Relaxed structures from a DFT study of one Ne atom in hydrogenated amorphous carbon (a-C:H) with 36% H (modelled as C96H54)

They can include metastable forms, forms that only their symmetry keeps from distorting, and reference structures, such as a clean host or a free molecule. Many lattices were held, and may come from another functional. Learned potentials proposed many of the starting structures, and made any amorphous part.

A cell of the film with one added Ne (96 C, 54 H and 1 Ne atoms), relaxed in r2SCAN+rVV10:
151
Lattice="10.5787 -0.1327 0.0461 -0.1333 10.3757 0.0288 0.0463 0.0286 10.0844" pbc="T T T"
C 0.404 3.862 0.117
C 8.768 4.679 0.093
C 3.681 1.17 0.179
C 4.029 6.946 0.171
H 6.416 7.839 0.314
H 4.934 6.367 0.369
C 10.26 1.008 0.483
C 2.929 3.517 0.514
H 5.608 3.538 0.45
C 1.517 6.79 0.458
C 8.56 9.326 0.518
C 8.031 2.473 0.644
C 1.488 3.015 0.634
C 2.831 6.038 0.622
C 0.035 6.36 0.625
H 5.643 0.6 0.77
C 1.263 1.67 0.76
C 7.671 3.934 0.834
C 10.131 4.787 0.811
C 2.53 0.865 0.921
H 7.176 1.841 0.904
C 4.077 8.3 0.906
C 2.643 8.815 0.917
C 9.665 10.009 0.934
H 8.4 8.385 1.042
H 0.65 8.554 1.05
C 9.283 1.917 1.354
C 1.511 7.969 1.38
H 4.515 4.489 1.619
H 3.016 5.777 1.645
H 10.214 6.703 1.575
H 9.852 2.711 1.82
H 10.175 9.619 1.811
C 2.443 10.029 1.754
H 4.473 2.765 1.855
C 3.845 3.661 1.856
H 7.515 4.285 1.863
H 10.012 4.581 1.886
H 4.562 8.267 1.885
H 8.942 1.299 2.193
H 9.055 8.383 2.665
H 1.217 5.43 2.82
C 1.269 7.683 2.877
H 0.208 7.802 3.065
C 2.269 9.914 3.097
C 1.722 6.324 3.176
C 3.502 3.817 3.331
H 6.564 7.956 3.272
H 7.356 6.388 3.371
H 2.262 0.455 3.64
Ne 1.046 2.548 3.635
C 8.679 8.09 3.629
C 2.909 6.28 3.775
C 7.362 7.406 3.796
H 3.62 2.887 3.89
H 4.205 8.055 3.906
C 2.044 8.59 3.857
C 3.411 4.919 4.1
C 3.27 7.688 4.348
H 9.656 2.838 4.42
H 9.476 5.431 4.383
H 5.19 6.081 4.566
H 7.989 3.204 4.807
C 9.265 8.398 4.788
H 5.611 8.891 5.08
C 10.385 9.302 5.109
C 9.027 3.341 5.159
C 1.223 8.906 5.197
C 9.309 4.831 5.277
H 1.544 5.396 5.316
C 7.163 7.397 5.327
H 0.585 6.87 5.433
C 3.615 4.981 5.594
C 4.911 5.898 5.609
H 7.095 6.365 5.659
C 10.115 0.022 5.804
C 3.468 7.787 5.949
C 5.966 8.198 5.856
H 5.703 5.272 6.003
C 8.426 7.976 5.952
C 2.113 9.815 5.991
H 4.576 3.038 6.053
C 2.272 5.506 6.108
C 1.011 7.589 6.134
C 0.509 1.145 6.187
C 1.813 0.772 6.278
C 4.857 7.242 6.331
C 8.754 0.119 6.376
H 0.783 3.254 6.444
C 3.258 9.21 6.407
H 5.628 0.498 6.512
C 3.989 3.855 6.463
C 9.21 5.352 6.515
H 2.542 1.498 6.638
C 9.205 2.776 6.582
H 6.754 3.861 6.61
C 2.357 6.926 6.633
C 7.92 9.324 6.619
H 7.344 1.666 6.771
C 0.088 2.478 6.793
H 1.877 4.876 6.904
C 9.181 6.908 6.889
C 8.391 1.482 7
C 6.47 9.04 7.084
H 5.772 2.259 7.175
C -0.062 7.768 7.214
H 10.252 8.698 7.318
C 8.752 4.121 7.439
C 5.476 10.207 7.413
C 7.226 4.166 7.547
C 4.008 9.76 7.574
H 6.943 5.204 7.726
H 3.628 0.317 7.812
C 3.815 3.982 7.805
H 8.617 6.891 7.811
C 5.2 7.068 7.87
H 5.482 6.028 8.032
C 2.761 6.666 8.184
C 6.372 8.008 8.245
C 5.689 2.244 8.259
C 0.3 2.301 8.3
H 7.278 7.415 8.259
H 1.35 2.049 8.468
H 10.314 0.081 8.603
C 8.506 1.34 8.577
C 4.362 2.875 8.614
C 3.1 5.086 8.551
C 0.361 7.399 8.581
C 5.933 0.755 8.676
C 6.81 3.266 8.742
C 4.01 7.357 8.707
C 3.806 8.863 8.806
C 9.113 3.831 8.906
C 7.401 0.423 9.027
C 10.012 1.061 8.992
C 10.483 3.361 9.102
C 1.734 7.402 9.113
H 1.749 9.681 9.127
C 8.143 2.633 9.202
C 2.401 8.859 9.437
H 9.019 7.093 9.472
C 10.075 6.92 9.569
C 6.281 8.662 9.661
C 3.722 2.528 9.756
H 6.175 5.091 9.826
C 7.446 9.66 9.757
C 2.961 4.865 9.876
H 8.392 5.675 9.944
C 4.816 9.223 9.936
C 5.029 0.369 10.011
C 6.473 4.06 10.033

A cell of the film with one added Ne (96 C, 54 H and 1 Ne atoms), relaxed in r2SCAN+rVV10:
151
Lattice="10.5787 -0.1327 0.0461 -0.1333 10.3757 0.0288 0.0463 0.0286 10.0844" pbc="T T T"
C 0.389 3.859 0.129
C 8.761 4.684 0.092
C 3.664 1.163 0.166
C 4.028 6.947 0.154
H 4.934 6.369 0.32
H 6.413 7.842 0.308
H 5.598 3.545 0.447
C 10.249 1.006 0.49
C 2.904 3.506 0.51
C 1.521 6.787 0.461
C 8.554 9.324 0.518
C 8.023 2.477 0.641
C 1.468 3.009 0.642
C 2.838 6.036 0.621
C 0.036 6.359 0.629
H 5.627 0.606 0.767
C 1.246 1.664 0.77
C 7.665 3.937 0.832
C 10.12 4.79 0.817
C 2.516 0.858 0.913
H 7.164 1.849 0.897
C 4.08 8.297 0.897
C 2.647 8.813 0.914
C 9.658 10.006 0.936
H 8.393 8.382 1.04
H 0.654 8.554 1.042
C 9.268 1.914 1.358
C 1.513 7.97 1.378
H 4.498 4.386 1.624
H 3.035 5.778 1.644
H 10.218 6.706 1.579
C 2.441 10.028 1.749
H 9.839 2.701 1.836
H 10.174 9.613 1.807
H 4.366 2.679 1.886
C 3.787 3.606 1.864
H 7.513 4.284 1.861
H 9.994 4.586 1.891
H 4.569 8.264 1.875
H 8.918 1.292 2.19
Ne 5.635 5.927 2.326
H 9.056 8.438 2.686
H 1.2 5.439 2.82
C 1.265 7.692 2.876
H 0.203 7.817 3.06
C 2.262 9.92 3.093
C 1.709 6.331 3.174
C 3.426 3.799 3.336
H 6.591 7.893 3.264
H 7.477 6.375 3.42
H 2.238 0.466 3.627
C 8.691 8.125 3.647
C 2.897 6.28 3.772
C 7.404 7.398 3.814
H 3.526 2.874 3.908
H 4.202 8.051 3.899
C 2.043 8.596 3.855
C 3.382 4.912 4.099
C 3.267 7.688 4.344
H 9.539 5.45 4.398
H 9.835 2.871 4.464
H 5.181 6.08 4.563
H 8.12 3.173 4.71
C 9.277 8.416 4.807
C 9.118 3.348 5.148
H 5.623 8.888 5.068
C 10.394 9.317 5.123
C 1.227 8.916 5.2
C 9.354 4.843 5.285
H 1.533 5.403 5.319
C 7.178 7.398 5.338
H 0.585 6.884 5.435
C 3.602 4.981 5.592
C 4.905 5.896 5.603
H 7.105 6.369 5.677
C 10.125 0.035 5.816
C 3.469 7.79 5.945
C 5.973 8.2 5.85
H 4.565 3.039 6.05
H 5.696 5.268 5.996
C 8.437 7.983 5.967
C 2.122 9.825 5.986
C 2.263 5.512 6.109
C 1.013 7.599 6.138
C 0.522 1.16 6.192
C 1.827 0.784 6.273
C 4.86 7.243 6.324
C 8.761 0.128 6.382
C 3.264 9.214 6.4
H 5.63 0.503 6.508
H 0.8 3.262 6.474
C 3.978 3.856 6.461
C 9.221 5.359 6.521
H 2.558 1.509 6.631
C 9.226 2.784 6.583
H 6.762 3.854 6.599
C 2.356 6.93 6.633
C 7.926 9.333 6.626
H 7.353 1.683 6.76
C 0.102 2.484 6.811
H 1.868 4.884 6.907
C 9.187 6.915 6.9
C 8.398 1.493 6.995
C 6.471 9.045 7.081
H 5.766 2.263 7.173
C -0.057 7.775 7.222
H 10.257 8.705 7.329
C 8.756 4.126 7.436
C 5.477 10.212 7.409
C 7.228 4.166 7.537
C 4.009 9.764 7.569
H 6.94 5.204 7.709
H 3.629 0.321 7.805
C 3.806 3.982 7.803
H 8.624 6.896 7.822
C 5.199 7.071 7.863
H 5.481 6.031 8.027
C 2.76 6.668 8.181
C 6.371 8.012 8.239
C 5.684 2.248 8.257
C 0.3 2.3 8.315
H 7.277 7.418 8.253
H 1.349 2.048 8.491
H 10.307 0.082 8.608
C 8.503 1.346 8.575
C 4.354 2.874 8.612
C 3.094 5.085 8.552
C 0.364 7.401 8.587
C 5.93 0.759 8.673
C 6.806 3.27 8.737
C 4.006 7.361 8.697
C 3.804 8.866 8.799
C 9.109 3.836 8.906
C 7.398 0.428 9.025
C 10.006 1.063 8.998
C 10.476 3.362 9.111
C 1.736 7.401 9.115
H 1.745 9.678 9.128
C 8.138 2.639 9.2
C 2.401 8.858 9.435
H 9.023 7.097 9.479
C 10.078 6.922 9.574
C 3.704 2.522 9.747
C 6.279 8.665 9.655
H 6.172 5.097 9.821
C 7.443 9.664 9.755
C 2.954 4.86 9.877
H 8.385 5.68 9.943
C 4.814 9.224 9.929
C 5.02 0.369 10.004
C 6.467 4.065 10.03

A cell of the film with one added Ne (96 C, 54 H and 1 Ne atoms), relaxed in r2SCAN+rVV10:
151
Lattice="10.5787 -0.1327 0.0461 -0.1333 10.3757 0.0288 0.0463 0.0286 10.0844" pbc="T T T"
C 0.416 3.86 0.124
C 8.78 4.678 0.097
C 3.693 1.167 0.187
C 4.04 6.943 0.18
H 6.428 7.837 0.323
H 4.946 6.363 0.379
C 10.27 1.007 0.492
C 2.94 3.515 0.521
H 5.616 3.549 0.453
C 1.529 6.788 0.466
C 8.57 9.325 0.528
C 1.499 3.013 0.641
C 2.842 6.036 0.63
C 0.047 6.359 0.633
C 8.041 2.474 0.651
H 5.654 0.598 0.778
C 1.275 1.667 0.766
C 7.682 3.936 0.838
C 10.142 4.786 0.817
C 2.542 0.862 0.929
H 7.185 1.844 0.911
C 4.089 8.297 0.914
C 2.655 8.813 0.925
C 9.676 10.008 0.945
H 8.409 8.385 1.053
H 0.662 8.553 1.058
C 9.292 1.917 1.362
C 1.523 7.967 1.387
H 4.523 4.487 1.631
H 10.227 6.701 1.584
H 3.026 5.774 1.653
H 9.862 2.711 1.829
H 10.184 9.62 1.823
C 2.456 10.027 1.762
H 4.483 2.763 1.864
C 3.854 3.658 1.865
H 7.525 4.288 1.866
H 10.021 4.58 1.891
H 4.574 8.264 1.894
H 8.95 1.299 2.201
H 9.069 8.375 2.673
H 1.23 5.427 2.827
C 1.284 7.681 2.885
H 0.222 7.799 3.074
C 2.286 9.911 3.106
C 1.736 6.321 3.183
C 3.506 3.812 3.339
H 6.577 7.947 3.28
H 7.371 6.381 3.382
Ne 1.03 2.493 3.612
C 8.692 8.084 3.637
H 2.289 0.45 3.653
C 2.923 6.277 3.783
C 7.375 7.399 3.805
H 3.62 2.881 3.898
H 4.219 8.052 3.915
C 2.059 8.587 3.864
C 3.422 4.915 4.108
H 9.682 2.839 4.431
H 9.492 5.429 4.39
C 3.284 7.684 4.356
H 5.201 6.078 4.574
H 8.01 3.198 4.806
C 9.278 8.395 4.795
H 5.624 8.887 5.088
C 10.398 9.3 5.117
C 9.046 3.339 5.165
C 1.236 8.903 5.205
C 9.323 4.828 5.284
H 1.557 5.392 5.323
C 7.176 7.393 5.336
H 0.598 6.867 5.441
C 3.627 4.978 5.602
C 4.924 5.894 5.617
H 7.108 6.362 5.67
C 10.128 0.019 5.811
C 5.979 8.195 5.864
H 5.715 5.268 6.01
C 3.481 7.783 5.957
C 8.439 7.973 5.96
C 2.126 9.811 6
H 4.588 3.035 6.062
C 2.284 5.503 6.116
C 1.024 7.586 6.142
C 0.523 1.142 6.196
C 1.826 0.768 6.288
C 4.87 7.238 6.339
C 8.767 0.116 6.384
C 3.271 9.206 6.415
H 5.641 0.495 6.519
H 0.797 3.25 6.454
C 4 3.852 6.471
C 9.223 5.349 6.522
C 9.219 2.773 6.59
H 6.771 3.849 6.612
C 2.37 6.922 6.641
C 7.933 9.321 6.627
H 2.555 1.493 6.651
H 7.357 1.664 6.777
C 0.101 2.474 6.802
H 1.888 4.873 6.912
C 9.195 6.906 6.898
C 8.404 1.48 7.007
C 6.483 9.036 7.093
H 5.781 2.255 7.182
C -0.049 7.765 7.222
H 10.264 8.695 7.324
C 8.765 4.118 7.445
C 5.489 10.204 7.422
C 7.239 4.16 7.549
C 4.021 9.756 7.582
H 6.951 5.198 7.722
H 3.641 0.314 7.819
C 3.826 3.979 7.813
H 8.631 6.888 7.819
C 5.213 7.065 7.878
H 5.495 6.024 8.041
C 2.774 6.663 8.192
C 5.7 2.241 8.266
C 0.312 2.298 8.309
H 7.291 7.412 8.269
C 6.385 8.005 8.253
H 1.361 2.045 8.477
H 10.325 0.078 8.613
C 8.517 1.338 8.585
C 4.374 2.872 8.622
C 3.112 5.084 8.559
C 0.373 7.398 8.589
C 5.945 0.752 8.684
C 6.822 3.264 8.746
C 4.023 7.353 8.715
C 3.819 8.86 8.814
C 9.124 3.829 8.912
C 7.412 0.421 9.036
C 10.023 1.059 9.001
C 10.495 3.358 9.11
C 1.746 7.4 9.12
H 1.762 9.679 9.134
C 8.154 2.632 9.209
C 2.413 8.856 9.444
H 9.032 7.098 9.482
C 10.087 6.922 9.578
C 6.293 8.659 9.67
C 3.733 2.526 9.764
H 6.194 5.095 9.823
C 7.458 9.658 9.765
C 2.972 4.863 9.883
H 8.406 5.674 9.945
C 4.828 9.22 9.944
C 5.041 0.366 10.019
C 6.485 4.063 10.035

A cell of the film with one added Ne (96 C, 54 H and 1 Ne atoms), relaxed in r2SCAN+rVV10:
151
Lattice="10.5787 -0.1327 0.0461 -0.1333 10.3757 0.0288 0.0463 0.0286 10.0844" pbc="T T T"
C 0.376 3.87 0.134
C 8.743 4.691 0.094
C 3.653 1.177 0.189
C 4.006 6.953 0.181
H 6.393 7.849 0.322
H 5.575 3.571 0.444
H 4.91 6.373 0.38
C 10.23 1.018 0.502
C 2.901 3.524 0.527
C 1.493 6.8 0.468
C 8.532 9.335 0.531
C 8.001 2.488 0.649
C 2.807 6.047 0.633
C 0.01 6.372 0.635
C 1.458 3.025 0.658
H 5.617 0.61 0.776
C 1.234 1.68 0.786
C 7.643 3.95 0.833
C 10.102 4.8 0.82
C 2.503 0.872 0.934
H 7.142 1.859 0.907
C 4.055 8.307 0.914
C 2.622 8.824 0.927
C 9.636 10.019 0.952
H 8.37 8.394 1.053
H 0.629 8.567 1.058
C 9.248 1.928 1.367
C 1.488 7.979 1.389
H 10.191 6.715 1.585
H 4.478 4.491 1.654
H 2.992 5.788 1.656
H 9.818 2.718 1.842
H 10.145 9.628 1.828
C 2.42 10.037 1.764
H 4.433 2.767 1.879
C 3.803 3.662 1.874
H 7.484 4.304 1.86
H 9.975 4.595 1.893
H 4.542 8.275 1.894
H 8.898 1.309 2.202
H 9.033 8.401 2.674
H 1.184 5.441 2.829
C 1.245 7.694 2.886
H 0.184 7.815 3.073
C 2.244 9.924 3.107
C 1.693 6.333 3.184
C 3.429 3.81 3.344
H 6.541 7.979 3.282
H 7.331 6.408 3.369
Ne 6.185 0.873 3.502
H 2.228 0.468 3.646
C 8.655 8.107 3.636
C 2.88 6.284 3.785
C 7.338 7.423 3.801
H 3.526 2.875 3.902
H 4.181 8.056 3.914
C 2.022 8.598 3.866
C 3.367 4.917 4.113
H 9.5 5.447 4.395
C 3.245 7.692 4.357
H 9.814 2.869 4.469
H 5.158 6.081 4.571
H 8.098 3.165 4.715
C 9.243 8.409 4.796
H 5.584 8.895 5.088
C 10.364 9.312 5.119
C 9.096 3.344 5.153
C 1.201 8.914 5.207
C 9.325 4.841 5.285
H 1.513 5.404 5.331
C 7.14 7.405 5.332
H 0.563 6.881 5.443
C 3.581 4.985 5.605
C 4.883 5.899 5.615
H 7.073 6.371 5.659
C 10.097 0.031 5.815
C 5.942 8.203 5.863
H 5.674 5.271 6.007
C 3.445 7.791 5.958
C 8.403 7.984 5.959
C 2.094 9.822 5.997
H 4.542 3.042 6.063
C 2.241 5.515 6.122
C 0.988 7.599 6.145
C 0.495 1.154 6.197
C 1.799 0.78 6.283
C 4.834 7.245 6.338
C 8.735 0.128 6.385
C 3.238 9.215 6.414
H 5.605 0.505 6.518
H 0.78 3.255 6.475
C 3.957 3.86 6.475
C 9.197 5.36 6.521
H 2.528 1.505 6.645
C 9.206 2.783 6.589
H 6.748 3.849 6.599
C 2.333 6.934 6.645
C 7.898 9.333 6.626
H 7.332 1.684 6.77
C 0.08 2.481 6.817
H 1.846 4.886 6.919
C 9.159 6.916 6.897
C 8.377 1.493 7.003
C 6.447 9.047 7.091
H 5.741 2.265 7.181
C 10.493 7.645 7.27
H 10.227 8.707 7.327
C 8.738 4.126 7.439
C 5.454 10.215 7.42
C 7.21 4.166 7.537
C 3.986 9.766 7.582
H 6.92 5.204 7.704
H 3.605 0.323 7.819
C 3.787 3.989 7.817
H 8.594 6.896 7.818
C 5.178 7.073 7.878
H 5.462 6.033 8.041
C 2.738 6.674 8.195
C 0.282 2.303 8.323
C 5.663 2.252 8.265
H 7.256 7.423 8.267
C 6.349 8.016 8.252
H 1.33 2.049 8.497
H 10.288 0.086 8.623
C 8.483 1.35 8.584
C 4.335 2.882 8.626
C 3.074 5.093 8.563
C 0.337 7.41 8.591
C 5.909 0.764 8.683
C 6.787 3.276 8.74
C 3.988 7.363 8.716
C 3.784 8.87 8.815
C 9.092 3.839 8.911
C 7.377 0.433 9.033
C 9.988 1.068 9.009
C 10.461 3.366 9.117
C 1.711 7.411 9.123
H 1.728 9.69 9.137
C 8.119 2.644 9.207
C 2.379 8.867 9.446
H 8.996 7.111 9.483
C 10.051 6.935 9.579
C 6.258 8.671 9.669
C 3.693 2.536 9.767
H 6.163 5.113 9.812
C 7.422 9.67 9.765
C 2.934 4.873 9.889
H 8.37 5.686 9.939
C 4.793 9.231 9.944
C 5.003 0.377 10.018
C 6.449 4.08 10.027
